Relaxed surfaces of Ag3PO4 (P-43n)

Miller indices refer to the conventional cell with roughly a = 6.0 Å. A slab's termination, or an adsorbate's site, needn't be the most stable one. Unless it was free, the lattice is the bulk crystal's, which may come from another functional.

A (110) slab (12 Ag, 16 O and 4 P atoms), relaxed in r2SCAN with the first 10 atoms held:
32
Lattice="6.019 0 0 0 8.5122 0 0 0 22.9122" pbc="T T F"
Ag 0 1.064 10.392
Ag 3.01 3.192 10.392
O 3.905 0 10.595
O 0.896 4.256 10.595
Ag 1.505 6.384 11.456
Ag 4.514 6.384 11.456
O 0.896 0 12.317
O 3.905 4.256 12.317
Ag 3.01 1.064 12.52
Ag 0 3.192 12.52
Ag 3.665 2.496 7.716
O 4.036 0.01 8.074
O 1.116 4.503 8.069
Ag 3.085 5.197 8.494
Ag 6.017 7.554 8.503
O 5.422 2.902 9.092
O 2.212 1.32 9.248
P 0.14 4.25 9.223
P 3.068 0.027 9.275
O 5.092 5.405 9.25
O 2.105 7.315 9.252
P 0.059 0.027 13.637
O 5.221 1.32 13.664
P 3.149 4.25 13.689
O 2.082 5.405 13.662
O 5.114 7.315 13.661
O 2.413 2.902 13.82
Ag 0.075 5.197 14.419
Ag 3.008 7.554 14.409
O 1.027 0.01 14.838
O 4.125 4.503 14.844
Ag 0.656 2.496 15.196

A (110) slab (12 Ag, 16 O and 4 P atoms), relaxed in r2SCAN with the first 17 atoms held:
32
Lattice="6.019 0 0 0 8.5122 0 0 0 22.9122" pbc="T T F"
Ag 3.665 2.496 6.466
O 4.036 0.01 6.824
O 1.116 4.503 6.819
Ag 3.085 5.197 7.244
Ag 6.017 7.554 7.253
O 5.422 2.902 7.842
P 3.068 0.027 8.025
O 2.212 1.32 7.998
P 0.14 4.25 7.973
O 5.092 5.405 8
O 2.105 7.315 8.002
Ag 0 1.064 9.142
Ag 3.01 3.192 9.142
O 3.905 0 9.345
O 0.896 4.256 9.345
Ag 1.505 6.384 10.206
Ag 4.514 6.384 10.206
Ag 5.985 3.086 11.034
O 3.835 4.354 10.967
O 0.845 8.394 10.963
Ag 3.051 1.201 11.124
P 0.066 0.021 12.308
O 5.26 1.337 12.274
O 2.4 2.912 12.442
P 3.15 4.259 12.373
O 5.106 7.335 12.45
O 2.116 5.429 12.475
Ag 0.083 5.149 13.027
Ag 3.017 7.667 13.054
O 1.064 0.079 13.48
O 4.186 4.395 13.49
Ag 0.632 2.529 13.841

A (110) slab (12 Ag, 16 O and 4 P atoms), relaxed in HSE06+D4 with the first 17 atoms held:
32
Lattice="6.019 0 0 0 8.5122 0 0 0 22.9122" pbc="T T F"
Ag 3.665 2.496 6.466
O 4.036 0.01 6.824
O 1.116 4.503 6.819
Ag 3.085 5.197 7.244
Ag 6.017 7.554 7.253
O 5.422 2.902 7.842
P 3.068 0.027 8.025
O 2.212 1.32 7.998
P 0.14 4.25 7.973
O 5.092 5.405 8
O 2.105 7.315 8.002
Ag 0 1.064 9.142
Ag 3.01 3.192 9.142
O 3.905 0 9.345
O 0.896 4.256 9.345
Ag 1.505 6.384 10.206
Ag 4.514 6.384 10.206
O 3.808 4.362 10.949
Ag 5.957 3.117 11.022
O 0.86 8.399 10.957
Ag 3.067 1.184 11.139
P 0.068 0.029 12.283
O 5.291 1.356 12.253
P 3.126 4.262 12.349
O 2.368 2.923 12.403
O 5.089 7.365 12.407
O 2.099 5.428 12.461
Ag 0.061 5.178 13.039
Ag 3.015 7.637 13.109
O 1.048 0.06 13.469
O 4.166 4.377 13.456
Ag 0.692 2.469 13.868

A (110) slab (12 Ag, 16 O and 4 P atoms), relaxed in RPBE with the first 10 atoms held:
32
Lattice="6.2289 0 0 0 8.809 0 0 0 23.209" pbc="T T F"
Ag 0 1.101 10.503
Ag 3.114 3.303 10.503
O 4.025 0 10.69
O 0.911 4.404 10.69
Ag 1.557 6.607 11.604
Ag 4.672 6.607 11.604
O 0.911 0 12.519
O 4.025 4.404 12.519
Ag 3.114 1.101 12.706
Ag 0 3.303 12.706
Ag 3.962 2.513 7.727
O 1.158 4.744 8.134
O 4.218 8.748 8.129
Ag 3.208 5.326 8.53
Ag 0.045 7.847 8.508
O 5.727 3 9.108
P 3.211 0.033 9.33
O 2.411 1.388 9.251
P 0.164 4.408 9.285
O 5.258 5.531 9.313
O 2.181 7.642 9.306
P 0.096 0.033 13.879
P 3.279 4.408 13.924
O 2.144 5.531 13.896
O 5.295 7.642 13.903
O 5.525 1.388 13.958
O 2.613 3 14.101
Ag 0.093 5.326 14.679
Ag 3.159 7.847 14.701
O 4.272 4.744 15.075
O 1.103 8.748 15.08
Ag 0.848 2.513 15.482

A (110) slab (12 Ag, 16 O and 4 P atoms), relaxed in RPBE with the first 19 atoms held:
32
Lattice="6.2289 0 0 0 8.809 0 0 0 23.209" pbc="T T F"
Ag 3.962 2.513 6.477
O 1.158 4.744 6.884
O 4.218 8.748 6.879
Ag 3.208 5.326 7.28
Ag 0.045 7.847 7.258
O 5.727 3 7.858
O 2.411 1.388 8.001
P 0.164 4.408 8.035
P 3.211 0.033 8.08
O 5.258 5.531 8.063
O 2.181 7.642 8.056
Ag 0 1.101 9.253
Ag 3.114 3.303 9.253
O 4.025 0 9.44
O 0.911 4.404 9.44
Ag 1.557 6.607 10.354
Ag 4.672 6.607 10.354
O 0.911 0 11.269
O 4.025 4.404 11.269
Ag 0.009 3.167 11.245
Ag 3.27 1.273 11.369
P 0.09 0.056 12.614
O 2.124 5.511 12.631
O 5.25 7.702 12.639
O 5.561 1.444 12.677
P 3.273 4.408 12.668
O 2.629 2.987 12.846
Ag 0.078 5.249 13.342
Ag 3.138 7.963 13.394
O 4.266 4.757 13.813
O 1.078 8.76 13.828
Ag 0.86 2.525 14.235

A (110) slab with H added as an adsorbate (12 Ag, 1 H, 16 O and 4 P atoms), relaxed in RPBE with the first 19 atoms held:
33
Lattice="6.2289 0 0 0 8.809 0 0 0 23.209" pbc="T T F"
Ag 3.962 2.513 6.477
O 1.158 4.744 6.884
O 4.218 8.748 6.879
Ag 3.208 5.326 7.28
Ag 0.045 7.847 7.258
O 5.727 3 7.858
O 2.411 1.388 8.001
P 0.164 4.408 8.035
P 3.211 0.033 8.08
O 5.258 5.531 8.063
O 2.181 7.642 8.056
Ag 0 1.101 9.253
Ag 3.114 3.303 9.253
O 4.025 0 9.44
O 0.911 4.404 9.44
Ag 1.557 6.607 10.354
Ag 4.672 6.607 10.354
O 0.911 0 11.269
O 4.025 4.404 11.269
Ag 0.122 3.337 11.201
Ag 3.509 0.991 11.339
P 0.794 0.553 12.731
O 5.976 1.754 12.718
P 3.516 4.741 12.721
Ag 0.339 5.971 12.833
O 2.792 6.131 12.756
O 2.206 1.099 13.2
H 2.422 2.737 13.187
O 2.338 3.746 13.195
Ag 4.336 7.741 13.257
O 4.675 4.704 13.767
O 0.255 8.316 13.761
Ag 5.396 2.738 14.668

A (110) slab with H added as an adsorbate (12 Ag, 1 H, 16 O and 4 P atoms), relaxed in RPBE with the first 19 atoms held:
33
Lattice="6.2289 0 0 0 8.809 0 0 0 23.209" pbc="T T F"
Ag 3.962 2.513 6.477
O 1.158 4.744 6.884
O 4.218 8.748 6.879
Ag 3.208 5.326 7.28
Ag 0.045 7.847 7.258
O 5.727 3 7.858
O 2.411 1.388 8.001
P 0.164 4.408 8.035
P 3.211 0.033 8.08
O 5.258 5.531 8.063
O 2.181 7.642 8.056
Ag 0 1.101 9.253
Ag 3.114 3.303 9.253
O 4.025 0 9.44
O 0.911 4.404 9.44
Ag 1.557 6.607 10.354
Ag 4.672 6.607 10.354
O 0.911 0 11.269
O 4.025 4.404 11.269
Ag 6.216 3.202 11.228
Ag 3.421 1.298 11.294
P 0.188 0.084 12.64
P 3.304 4.321 12.681
O 2.152 5.439 12.723
Ag 3.304 7.506 12.707
O 2.642 2.902 12.791
O 5.701 1.436 12.852
O 5.561 7.672 13.033
Ag 0.057 5.262 13.358
O 1.432 0.035 13.796
O 4.281 4.613 13.853
Ag 0.888 2.776 14.303
H 1.092 8.32 14.544

A (110) slab with CO added as an adsorbate (12 Ag, 1 C, 17 O and 4 P atoms), relaxed in r2SCAN with the first 17 atoms held:
34
Lattice="6.019 0 0 0 8.5122 0 0 0 22.9122" pbc="T T F"
Ag 3.665 2.496 6.466
O 4.036 0.01 6.824
O 1.116 4.503 6.819
Ag 3.085 5.197 7.244
Ag 6.017 7.554 7.253
O 5.422 2.902 7.842
P 3.068 0.027 8.025
O 2.212 1.32 7.998
P 0.14 4.25 7.973
O 5.092 5.405 8
O 2.105 7.315 8.002
Ag 0 1.064 9.142
Ag 3.01 3.192 9.142
O 3.905 0 9.345
O 0.896 4.256 9.345
Ag 1.505 6.384 10.206
Ag 4.514 6.384 10.206
O 0.917 8.445 10.939
Ag 5.997 3.096 11.032
O 3.798 4.344 10.982
Ag 3.178 1.224 11.144
P 0.165 0.056 12.296
O 5.404 1.395 12.347
O 2.34 2.895 12.434
P 3.083 4.261 12.374
O 2.033 5.415 12.431
O 5.194 7.381 12.427
Ag 0.013 5.1 13.036
Ag 3.103 7.607 12.983
O 1.194 0.066 13.45
O 4.082 4.417 13.514
Ag 0.899 2.383 14.064
C 0.156 3.084 15.769
O 5.657 3.527 16.67
